Relaxed structures: Fm-3m YSe(100) on I-42d SiO2(001)

8 cells of YSe(100) on 5 of SiO2(001), with [010] along [120]; the film is strained by −4.9% and −4.9% in the plane and +0.4% along its normal. The learned potential PET-MAD placed the film on the substrate, for up to three pairs of terminations. DFT then relaxed up to 6 Å on each side of the interface, with the rest of the substrate held and the rest of the film rigid, and the same atoms of each slab alone.

The interface (100 O, 40 Se, 50 Si and 40 Y atoms), relaxed in r2SCAN+rVV10:
230
Lattice="4.8856 9.7713 0 -9.7713 4.8856 0 0 0 46.08" pbc="T T F"
O -2.706 3.161 7.012
O -7.592 8.046 7.012
O -2.706 8.046 7.012
O 2.179 8.046 7.012
O -2.706 12.932 7.012
Si -7.086 4.274 7.899
Si -2.2 4.274 7.899
Si -7.086 9.159 7.899
Si -2.2 9.159 7.899
Si 2.685 9.16 7.899
O -5.567 4.529 8.314
O -0.682 4.529 8.314
O -5.567 9.415 8.314
O -0.682 9.415 8.314
O 4.204 9.415 8.314
O -7.985 5.303 8.758
O -3.099 5.303 8.758
O 1.787 5.303 8.758
O -3.099 10.188 8.758
O 1.787 10.188 8.758
Si -9.439 5.085 9.437
Si -4.553 5.085 9.437
Si 0.332 5.085 9.437
Si -4.553 9.971 9.437
Si 0.332 9.971 9.437
O -0.257 1.563 10.053
O -5.143 6.449 10.053
O -0.258 6.449 10.053
O -5.143 11.335 10.053
O -0.258 11.335 10.053
O -4.333 3.999 10.613
O 0.553 3.999 10.613
O -4.333 8.884 10.613
O 0.553 8.884 10.613
O -4.333 13.77 10.613
Si -4.828 2.606 11.246
Si 0.057 2.606 11.246
Si -4.828 7.492 11.246
Si 0.057 7.492 11.246
Si -4.828 12.377 11.246
O -1.257 2.931 12.113
O -6.142 7.817 12.113
O -1.257 7.817 12.113
O 3.629 7.817 12.113
O -1.257 12.702 12.113
O -3.687 1.95 12.177
O -8.572 6.836 12.177
O -3.687 6.836 12.177
O 1.199 6.835 12.177
O -3.687 11.721 12.177
Si -2.443 2.443 13.079
Si -7.329 7.329 13.079
Si -2.443 7.329 13.079
Si 2.443 7.329 13.079
Si -2.443 12.214 13.079
O -1.916 1.221 13.992
O -2.97 3.664 13.992
O -6.801 6.107 13.992
O -1.916 6.107 13.992
O 2.97 6.107 13.992
O -7.856 8.55 13.992
O -2.97 8.55 13.992
O 1.916 8.55 13.992
O -1.916 10.993 13.992
O -2.97 13.436 13.992
Si -7.329 4.886 14.904
Si -2.443 4.886 14.904
Si 2.443 4.886 14.904
Si -2.443 9.771 14.904
Si 2.443 9.771 14.904
O -6.107 4.359 15.816
O -1.221 4.359 15.816
O -8.55 5.413 15.816
O -3.664 5.413 15.816
O 1.221 5.413 15.816
O -6.107 9.244 15.816
O -1.221 9.244 15.816
O 3.664 9.244 15.816
O -3.664 10.299 15.816
O 1.221 10.299 15.816
Si 0 0 16.728
Si -4.886 4.886 16.728
Si 0 4.886 16.728
Si -4.886 9.771 16.728
Si 0 9.771 16.728
O -0.527 1.221 17.641
O -4.359 3.664 17.641
O 0.527 3.664 17.641
O -5.413 6.107 17.641
O -0.527 6.107 17.641
O -4.359 8.55 17.641
O 0.527 8.55 17.641
O -5.413 10.993 17.641
O -0.527 10.993 17.641
O -4.359 13.435 17.641
Si -4.886 2.443 18.553
Si 0 2.443 18.553
Si -4.886 7.329 18.553
Si 0 7.329 18.553
Si -4.886 12.214 18.553
O -8.543 6.79 19.45
O -3.681 6.754 19.444
O -6.119 7.912 19.418
O -1.255 7.864 19.416
O -1.241 12.817 19.378
O -3.688 1.97 19.529
O -1.22 2.953 19.476
O 1.193 6.859 19.532
O -3.647 11.703 19.459
O 3.684 7.727 19.56
Si -7.298 7.302 20.333
Si -2.491 7.377 20.33
Si -2.397 12.234 20.324
Si -2.459 2.532 20.422
Si 2.412 7.329 20.478
O -6.659 6.066 21.139
O -3.097 8.681 21.086
O -1.759 10.995 21.142
O -2.928 3.808 21.286
O -7.834 8.467 21.321
O 2.045 8.653 21.324
O -2.864 13.408 21.316
O -1.982 1.366 21.435
O -1.984 6.271 21.366
O 2.702 6.128 21.526
Si -2.286 9.739 21.992
Si -7.119 4.884 22.138
Si -2.315 4.965 22.25
Si -7.244 9.6 22.288
Si 2.553 9.832 22.295
O -1.009 8.937 22.578
O -5.764 9.164 22.808
O -0.913 4.492 22.878
O -5.848 4.408 22.998
O -8.326 5.457 23.053
O -3.296 10.331 23.134
O 3.809 9.435 23.217
O 1.276 10.172 23.316
O -3.396 5.332 23.391
O 1.597 4.818 23.645
Si 0.064 8.958 23.817
Si -4.683 9.812 23.835
O 1.007 7.659 23.926
Si -4.47 14.305 23.96
Si -4.79 4.909 24.174
Si -0.014 4.368 24.252
O -0.017 2.77 24.62
O -5.4 11.038 24.635
O -4.154 8.567 24.763
O -4.413 3.42 24.92
Y 2.117 6.501 25.259
Y 0.994 11.166 25.323
Y -5.626 7.479 26.039
Y -4.009 12.46 26.022
Y -2.252 8.851 26.079
Y 0.113 1.572 26.307
Se 3.449 8.835 26.913
Se -1.283 11.337 27.025
Se 1.792 3.965 27.09
Y -4.786 4.097 27.056
Y -0.803 5.096 27.1
Se -7.304 5.163 27.059
Se 0.162 7.69 27.144
Se -3.318 6.477 27.238
Se -2.317 2.68 27.258
Se -4.549 9.925 27.368
Y 3.799 8.839 29.816
Se 0.166 1.499 29.914
Y 1.461 3.925 30.003
Se -4.718 3.953 29.983
Se -0.991 5.131 30.019
Y -7.17 5.167 30.023
Se 2.649 6.38 30.012
Se -5.878 7.579 30.025
Y 0.201 7.586 29.994
Se 1.369 10.055 30.019
Y -1.073 11.289 30.026
Se -3.518 12.511 29.979
Y -2.274 2.715 30.108
Y -3.427 6.364 30.105
Se -2.229 8.819 30.05
Y -4.677 10.038 30.098
Y 0.19 1.496 32.963
Se -2.252 2.718 32.963
Y -4.695 3.939 32.963
Se 1.412 3.939 32.963
Se -7.138 5.16 32.963
Y -1.031 5.16 32.963
Se -3.474 6.382 32.963
Y 2.633 6.382 32.963
Y -5.917 7.603 32.963
Se 0.19 7.603 32.963
Y -2.252 8.825 32.963
Se 3.855 8.825 32.963
Se -4.695 10.046 32.963
Y 1.412 10.046 32.963
Se -1.031 11.268 32.963
Y -3.474 12.489 32.963
Se 0.189 1.489 35.748
Se -4.697 3.932 35.748
Se -1.032 5.153 35.748
Se 2.632 6.375 35.748
Se -5.918 7.596 35.748
Se -2.254 8.817 35.748
Se 1.411 10.039 35.748
Se -3.475 12.482 35.748
Y -2.253 2.709 36.03
Y 1.412 3.93 36.03
Y -7.138 5.152 36.03
Y -3.474 6.373 36.03
Y 0.19 7.594 36.03
Y 3.854 8.816 36.03
Y -4.696 10.037 36.03
Y -1.031 11.259 36.03
Y 0.191 1.492 38.506
Y -4.695 3.934 38.506
Y -1.03 5.156 38.506
Y 2.634 6.377 38.506
Y -5.916 7.599 38.506
Y -2.252 8.82 38.506
Y 1.413 10.042 38.506
Y -3.473 12.484 38.506
Se -2.252 2.714 39.063
Se 1.412 3.935 39.063
Se -7.138 5.157 39.063
Se -3.473 6.378 39.063
Se 0.191 7.6 39.063
Se 3.855 8.821 39.063
Se -4.695 10.042 39.063
Se -1.031 11.264 39.063

The strained slab of Fm-3m YSe(100) alone (40 Se and 40 Y atoms), relaxed in r2SCAN+rVV10:
80
Lattice="4.8856 9.7713 0 -9.7713 4.8856 0 0 0 25.6" pbc="T T F"
Se -2.215 2.75 6.434
Se 1.45 3.971 6.432
Se -7.1 5.192 6.434
Se -3.436 6.414 6.434
Se 0.228 7.635 6.431
Se 3.893 8.857 6.432
Se -4.657 10.078 6.432
Se -0.993 11.3 6.434
Y 0.228 1.528 7.149
Y -4.657 3.971 7.149
Y -0.993 5.193 7.149
Y 2.671 6.414 7.149
Y -5.879 7.636 7.149
Y -2.214 8.857 7.149
Y 1.45 10.078 7.149
Y -3.436 12.521 7.149
Y -2.215 2.749 9.423
Y 1.45 3.971 9.422
Y -7.101 5.192 9.424
Y -3.436 6.414 9.423
Y 0.228 7.635 9.421
Y 3.892 8.856 9.421
Y -4.658 10.078 9.421
Y -0.993 11.299 9.423
Se 0.228 1.528 10.001
Se -4.657 3.971 10.001
Se -0.993 5.192 10.001
Se 2.671 6.414 10.002
Se -5.879 7.635 10.001
Se -2.215 8.856 10.002
Se 1.45 10.078 10.002
Se -3.436 12.521 10.001
Y 0.228 1.531 12.814
Se -2.215 2.753 12.814
Y -4.657 3.974 12.814
Se 1.45 3.974 12.814
Se -7.1 5.196 12.814
Y -0.993 5.196 12.814
Se -3.436 6.417 12.814
Y 2.671 6.417 12.814
Y -5.879 7.639 12.814
Se 0.228 7.638 12.814
Y -2.215 8.86 12.814
Se 3.892 8.86 12.814
Se -4.657 10.081 12.814
Y 1.45 10.081 12.814
Se -0.993 11.303 12.814
Y -3.436 12.524 12.814
Se 0.227 1.524 15.599
Se -4.659 3.967 15.599
Se -0.995 5.188 15.599
Se 2.67 6.41 15.599
Se -5.88 7.631 15.599
Se -2.216 8.853 15.599
Se 1.448 10.074 15.599
Se -3.437 12.517 15.599
Y -2.215 2.744 15.882
Y 1.449 3.965 15.882
Y -7.101 5.187 15.882
Y -3.436 6.408 15.882
Y 0.228 7.63 15.882
Y 3.892 8.851 15.882
Y -4.658 10.072 15.882
Y -0.993 11.294 15.882
Y 0.229 1.527 18.357
Y -4.657 3.97 18.357
Y -0.993 5.191 18.357
Y 2.672 6.413 18.357
Y -5.878 7.634 18.357
Y -2.214 8.855 18.357
Y 1.45 10.077 18.357
Y -3.435 12.52 18.357
Se -2.214 2.749 18.914
Se 1.45 3.97 18.914
Se -7.1 5.192 18.914
Se -3.436 6.413 18.914
Se 0.229 7.635 18.914
Se 3.893 8.856 18.914
Se -4.657 10.078 18.914
Se -0.993 11.299 18.914
